Relaxed structures: Ag2Au3In

In Ag2Au3In, every Au atom was replaced by Ni or Cu. Each began in the structure of Ag2Au3In, and the atoms and the lattice relaxed within its symmetry.

Ag2Au3In (C2), relaxed in PBEsol (VASP):
{"group": "C2", "cell": {"a": 8.78, "b": 5.024, "c": 5.542, "beta": 121.07}, "sites": [["Ag", "4c", 0.1649, 0.1617, 0.9985], ["Au", "2a", 0, 0.6648, 0], ["Au", "4c", 0.1677, 0.0035, 0.5034], ["In", "2b", 0, 0.5048, 0.5]]}

Ag2Au3In (C2), relaxed in optPBE-vdW (VASP):
{"group": "C2", "cell": {"a": 9.144, "b": 5.117, "c": 5.677, "beta": 121.51}, "sites": [["Ag", "4c", 0.1647, 0.157, 0.9985], ["Au", "2a", 0, 0.6598, 0], ["Au", "4c", 0.168, 0.0079, 0.5045], ["In", "2b", 0, 0.5104, 0.5]]}

Ag2Au3In (C2), relaxed in mBEEF (VASP):
{"group": "C2", "cell": {"a": 8.818, "b": 5.029, "c": 5.576, "beta": 120.75}, "sites": [["Ag", "4c", 0.1645, 0.1597, 0.9965], ["Au", "2a", 0, 0.662, 0], ["Au", "4c", 0.1688, 0.0049, 0.5036], ["In", "2b", 0, 0.5088, 0.5]]}

Ni3Ag2In (C2), relaxed in optPBE-vdW (VASP):
{"group": "C2", "cell": {"a": 8.567, "b": 4.621, "c": 5.323, "beta": 121.78}, "sites": [["Ag", "4c", 0.1538, 0.1397, 0.9793], ["In", "2b", 0, 0.54, 0.5], ["Ni", "2a", 0, 0.6501, 0], ["Ni", "4c", 0.1865, 0.0152, 0.5075]]}

Cu3Ag2In (C2), relaxed in optPBE-vdW (VASP):
{"group": "C2", "cell": {"a": 9.26, "b": 4.594, "c": 5.419, "beta": 124.29}, "sites": [["Ag", "4c", 0.146, 0.1186, 0.9665], ["Cu", "2a", 0, 0.6259, 0], ["Cu", "4c", 0.1958, 0.0354, 0.5142], ["In", "2b", 0, 0.5662, 0.5]]}

Cu3Ag2In (C2), relaxed in r2SCAN (VASP):
{"group": "C2", "cell": {"a": 9.231, "b": 4.451, "c": 5.35, "beta": 124.75}, "sites": [["Ag", "4c", 0.1458, 0.1003, 0.9684], ["Cu", "2a", 0, 0.6041, 0], ["Cu", "4c", 0.1951, 0.0599, 0.5165], ["In", "2b", 0, 0.5753, 0.5]]}

Cu3Ag2In (C2), held on the lattice of Ag2Au3In, relaxed in PBEsol (VASP):
{"group": "C2", "cell": {"a": 8.779, "b": 5.025, "c": 5.542, "beta": 121.07}, "sites": [["Ag", "4c", 0.1565, 0.1499, 0.9798], ["Cu", "2a", 0, 0.6654, 0], ["Cu", "4c", 0.1854, 0.0024, 0.5024], ["In", "2b", 0, 0.53, 0.5]]}

Cu3Ag2In (C2), held on the lattice of Ag2Au3In, relaxed in optPBE-vdW (VASP):
{"group": "C2", "cell": {"a": 9.142, "b": 5.117, "c": 5.677, "beta": 121.49}, "sites": [["Ag", "4c", 0.1449, 0.1426, 0.9506], ["Cu", "2a", 0, 0.6582, 0], ["Cu", "4c", 0.206, 0.9902, 0.5029], ["In", "2b", 0, 0.5763, 0.5]]}

Cu3Ag2In (C2), held on the lattice of Ag2Au3In, relaxed in r2SCAN (VASP):
{"group": "C2", "cell": {"a": 8.886, "b": 5.064, "c": 5.598, "beta": 120.66}, "sites": [["Ag", "4c", 0.1488, 0.1457, 0.9542], ["Cu", "2a", 0, 0.6641, 0], ["Cu", "4c", 0.1981, 0.9891, 0.4916], ["In", "2b", 0, 0.5662, 0.5]]}
